Relaxed structures: Fm-3m Pt(111) on Pnma TiSi(110)

11 cells of Pt(111) on 2 of TiSi(110), with [2-31] along [1-10]; the film is strained by +3.1% and −2.4% in the plane and −0.3% along its normal. The learned potential PET-MAD placed the film on the substrate, for up to three pairs of terminations. DFT then relaxed up to 6 Å on each side of the interface, with the rest of the substrate held and the rest of the film rigid, and the same atoms of each slab alone.

The interface (Pt66Si32Ti32), relaxed in r2SCAN+rVV10:
130
Lattice="0 7.4433 0 -9.9762 0 0 0 0 38.4" pbc="T T F"
Si -8.141 0.611 6.659
Si -3.153 0.611 6.659
Ti -5.627 0.014 7.276
Ti -0.639 0.014 7.276
Ti -9.374 2.746 7.777
Ti -4.386 2.746 7.777
Si -6.843 2.145 7.859
Si -1.855 2.145 7.859
Si -9.343 5.261 8.13
Si -4.355 5.261 8.13
Ti -6.884 4.509 8.788
Ti -1.896 4.509 8.788
Ti -8.123 7.362 9.187
Ti -3.135 7.362 9.187
Si -5.708 6.593 9.606
Si -0.72 6.593 9.606
Si -8.161 2.371 9.911
Si -3.172 2.371 9.911
Ti -5.616 1.622 10.284
Ti -0.628 1.622 10.284
Ti -9.331 4.509 10.726
Ti -4.343 4.509 10.726
Si -6.744 3.751 11.192
Si -1.756 3.751 11.192
Si -9.251 6.955 11.459
Si -4.263 6.955 11.459
Ti -6.847 6.202 11.879
Ti -1.859 6.202 11.879
Ti -8.121 1.627 12.331
Ti -3.133 1.627 12.331
Si -5.71 0.879 12.748
Si -0.722 0.879 12.748
Si -8.204 4.101 13.027
Si -3.216 4.101 13.027
Ti -5.627 3.353 13.444
Ti -0.639 3.353 13.444
Ti -9.345 6.222 13.906
Ti -4.356 6.234 13.9
Si -6.769 5.481 14.32
Si -1.772 5.473 14.327
Si -9.237 1.246 14.604
Si -4.259 1.246 14.626
Ti -6.819 0.49 15.128
Ti -1.838 0.503 15.05
Ti -8.131 3.381 15.527
Ti -3.125 3.39 15.511
Si -5.692 2.636 15.873
Si -0.693 2.625 15.895
Si -3.222 5.904 16.144
Si -8.168 5.868 16.154
Ti -5.623 5.096 16.553
Ti -0.637 5.081 16.576
Ti -9.304 0.458 17.044
Ti -4.402 0.543 17.14
Si -1.856 7.255 17.537
Si -4.385 3.037 17.815
Si -9.359 2.794 17.91
Si -6.767 7.101 17.916
Ti -6.893 2.278 18.041
Ti -2.007 2.286 18.052
Ti -8.231 4.964 18.44
Ti -3.197 5.217 18.519
Si -5.758 4.731 19.027
Si -0.85 4.27 19.057
Pt -0.285 6.597 19.137
Pt -2.92 0.337 19.67
Pt -8.688 1.213 19.785
Pt -5.582 0.924 19.862
Pt -3.839 3.046 20.162
Pt -1.064 2.248 20.444
Pt -6.902 3.269 20.436
Pt -7.354 6.395 20.382
Pt -4.658 5.85 20.685
Pt -9.277 4.457 20.784
Pt -2.101 5.18 20.839
Pt -4.105 1.348 22.35
Pt -8.652 0.082 22.539
Pt -1.378 0.668 22.584
Pt -6.809 2.017 22.727
Pt -2.268 3.314 22.748
Pt -4.973 4.024 22.691
Pt -9.509 2.685 22.783
Pt -7.655 4.772 22.831
Pt -5.962 6.879 22.791
Pt -0.472 5.54 22.912
Pt -3.256 6.225 22.938
Pt -2.544 1.792 24.948
Pt -5.229 2.477 24.941
Pt -7.104 0.481 25.011
Pt -9.794 1.114 24.96
Pt -7.963 3.163 25.023
Pt -0.719 3.833 25.033
Pt -3.42 4.503 25.015
Pt -6.111 5.189 25.016
Pt -8.855 5.896 25.027
Pt -4.404 7.303 25.038
Pt -1.65 6.594 25.055
Pt -2.802 0.231 27.242
Pt -5.523 0.907 27.242
Pt -8.243 1.584 27.242
Pt -0.988 2.26 27.242
Pt -3.709 2.937 27.242
Pt -6.43 3.614 27.242
Pt -9.15 4.29 27.242
Pt -1.895 4.967 27.242
Pt -4.616 5.644 27.242
Pt -7.337 6.321 27.242
Pt -0.081 6.997 27.242
Pt -8.526 0.002 29.479
Pt -1.271 0.679 29.479
Pt -3.991 1.355 29.479
Pt -6.712 2.032 29.479
Pt -9.433 2.709 29.479
Pt -2.178 3.385 29.479
Pt -4.898 4.062 29.479
Pt -7.619 4.739 29.479
Pt -0.364 5.415 29.479
Pt -3.084 6.092 29.479
Pt -5.805 6.769 29.479
Pt -7 0.451 31.756
Pt -9.721 1.128 31.756
Pt -2.466 1.805 31.756
Pt -5.186 2.481 31.756
Pt -7.907 3.158 31.756
Pt -0.652 3.835 31.756
Pt -3.373 4.511 31.756
Pt -6.093 5.188 31.756
Pt -8.814 5.865 31.756
Pt -1.559 6.541 31.756
Pt -4.279 7.218 31.756

The strained slab of Fm-3m Pt(111) alone (Pt66), relaxed in r2SCAN+rVV10:
66
Lattice="0 7.4433 0 -9.9762 0 0 0 0 25.6" pbc="T T F"
Pt -2.936 0.18 7.228
Pt -5.657 0.857 7.228
Pt -8.377 1.534 7.228
Pt -1.122 2.211 7.228
Pt -3.842 2.887 7.228
Pt -6.563 3.563 7.228
Pt -9.284 4.241 7.227
Pt -2.029 4.917 7.228
Pt -4.75 5.594 7.228
Pt -7.47 6.27 7.228
Pt -0.214 6.946 7.228
Pt -1.39 0.624 9.486
Pt -4.111 1.301 9.486
Pt -6.832 1.978 9.486
Pt -9.553 2.655 9.486
Pt -2.297 3.331 9.486
Pt -5.018 4.008 9.486
Pt -7.739 4.684 9.486
Pt -0.483 5.361 9.486
Pt -3.204 6.038 9.486
Pt -5.925 6.715 9.486
Pt -8.646 7.391 9.486
Pt -7.104 0.393 11.701
Pt -9.825 1.069 11.702
Pt -2.569 1.746 11.702
Pt -5.29 2.422 11.701
Pt -8.011 3.099 11.701
Pt -0.755 3.776 11.701
Pt -3.476 4.452 11.702
Pt -6.197 5.129 11.702
Pt -8.918 5.806 11.702
Pt -1.662 6.482 11.701
Pt -4.383 7.159 11.701
Pt -2.84 0.157 13.918
Pt -5.561 0.833 13.918
Pt -8.282 1.51 13.918
Pt -1.026 2.187 13.918
Pt -3.747 2.863 13.918
Pt -6.468 3.54 13.918
Pt -9.189 4.217 13.918
Pt -1.933 4.893 13.918
Pt -4.654 5.57 13.918
Pt -7.375 6.247 13.918
Pt -0.119 6.923 13.918
Pt -1.309 0.605 16.154
Pt -4.03 1.282 16.154
Pt -6.75 1.958 16.154
Pt -9.471 2.635 16.154
Pt -2.216 3.312 16.154
Pt -4.937 3.988 16.154
Pt -7.657 4.665 16.154
Pt -0.402 5.342 16.154
Pt -3.123 6.018 16.154
Pt -5.843 6.695 16.154
Pt -8.564 7.372 16.154
Pt -7.038 0.378 18.431
Pt -9.759 1.054 18.431
Pt -2.504 1.731 18.431
Pt -5.224 2.408 18.431
Pt -7.945 3.084 18.431
Pt -0.69 3.761 18.431
Pt -3.411 4.438 18.431
Pt -6.131 5.114 18.431
Pt -8.852 5.791 18.431
Pt -1.597 6.467 18.431
Pt -4.318 7.144 18.431

The interface (Pt66Si32Ti32), relaxed in r2SCAN+rVV10:
130
Lattice="0 7.4433 0 -9.9762 0 0 0 0 38.4" pbc="T T F"
Si -5.536 4.837 6.949
Si -0.548 4.837 6.949
Ti -8.03 5.649 6.878
Ti -3.042 5.649 6.878
Si -8.194 0.673 7.174
Si -3.206 0.673 7.174
Ti -5.611 7.326 7.828
Ti -0.623 7.326 7.828
Ti -9.339 2.788 8.255
Ti -4.351 2.788 8.255
Si -6.794 2.088 8.425
Si -1.806 2.088 8.425
Si -9.294 5.229 8.938
Si -4.306 5.229 8.938
Ti -6.86 4.489 9.312
Ti -1.872 4.489 9.312
Ti -8.126 7.371 9.756
Ti -3.138 7.371 9.756
Si -5.734 6.614 10.219
Si -0.746 6.614 10.219
Si -8.173 2.362 10.453
Si -3.185 2.362 10.453
Ti -5.622 1.622 10.857
Ti -0.634 1.622 10.857
Ti -9.341 4.475 11.364
Ti -4.353 4.475 11.364
Si -6.762 3.738 11.76
Si -1.774 3.738 11.76
Si -9.254 6.939 12.03
Si -4.266 6.939 12.03
Ti -6.843 6.191 12.448
Ti -1.855 6.191 12.448
Ti -8.121 1.627 12.918
Ti -3.133 1.627 12.918
Si -5.701 0.864 13.356
Si -0.722 0.869 13.364
Si -8.206 4.095 13.603
Si -3.189 4.112 13.616
Ti -0.633 3.346 14.017
Ti -5.604 3.356 13.978
Ti -9.366 6.231 14.501
Ti -4.35 6.207 14.543
Si -6.81 5.494 14.877
Si -1.768 5.462 14.997
Si -9.238 1.249 15.214
Si -4.212 1.202 15.192
Ti -6.833 0.487 15.727
Ti -1.821 0.478 15.773
Ti -3.082 3.339 16.016
Ti -8.079 3.399 16.044
Si -5.591 2.662 16.368
Si -0.606 2.716 16.473
Si -8.319 5.856 16.779
Si -3.243 5.776 16.877
Ti -5.768 5.046 17.09
Ti -0.68 5.091 17.468
Ti -4.392 0.588 17.703
Ti -9.334 0.735 17.746
Si -6.922 7.056 18.206
Si -1.863 7.227 18.334
Ti -6.708 2.164 18.405
Si -4.242 3.328 18.395
Ti -1.835 2.338 18.547
Si -8.412 3.986 18.535
Pt -4.062 5.68 19.122
Pt -8.813 6.29 19.609
Pt -6.587 4.813 19.825
Pt -0.148 3.692 20.031
Pt -5.97 0.062 20.214
Pt -3.292 0.7 20.188
Pt -0.54 0.92 20.191
Pt -1.584 5.88 20.244
Pt -8.106 1.948 20.336
Pt -2.863 3.512 20.423
Pt -5.31 2.622 20.452
Pt -7.346 6.23 22.287
Pt -0.024 5.583 22.438
Pt -0.98 2.877 22.5
Pt -8.22 3.596 22.458
Pt -5.489 4.296 22.485
Pt -4.596 6.926 22.485
Pt -1.873 0.162 22.563
Pt -9.155 0.783 22.555
Pt -6.483 1.485 22.607
Pt -3.714 2.171 22.632
Pt -2.767 4.975 22.614
Pt -8.483 5.15 24.709
Pt -5.803 5.831 24.727
Pt -7.622 0.365 24.778
Pt -4.9 1.078 24.805
Pt -2.136 1.786 24.801
Pt -9.391 2.442 24.761
Pt -6.695 3.119 24.776
Pt -3.986 3.813 24.799
Pt -1.218 4.477 24.785
Pt -3.08 6.524 24.804
Pt -0.347 7.154 24.799
Pt -3.346 0.646 27.009
Pt -0.625 1.323 27.009
Pt -7.881 1.999 27.009
Pt -5.16 2.676 27.009
Pt -2.439 3.353 27.009
Pt -9.695 4.029 27.009
Pt -6.974 4.706 27.009
Pt -4.253 5.383 27.009
Pt -1.532 6.059 27.009
Pt -8.788 6.736 27.009
Pt -6.067 7.413 27.009
Pt -1.815 0.198 29.246
Pt -9.07 0.874 29.246
Pt -6.35 1.551 29.246
Pt -3.629 2.228 29.246
Pt -0.908 2.904 29.246
Pt -8.163 3.581 29.246
Pt -5.443 4.258 29.246
Pt -2.722 4.934 29.246
Pt -0.001 5.611 29.246
Pt -7.256 6.288 29.246
Pt -4.536 6.964 29.246
Pt -7.545 0.425 31.523
Pt -4.824 1.102 31.523
Pt -2.103 1.779 31.523
Pt -9.358 2.455 31.523
Pt -6.638 3.132 31.523
Pt -3.917 3.809 31.523
Pt -1.196 4.485 31.523
Pt -8.451 5.162 31.523
Pt -5.731 5.839 31.523
Pt -3.01 6.515 31.523
Pt -0.289 7.192 31.523
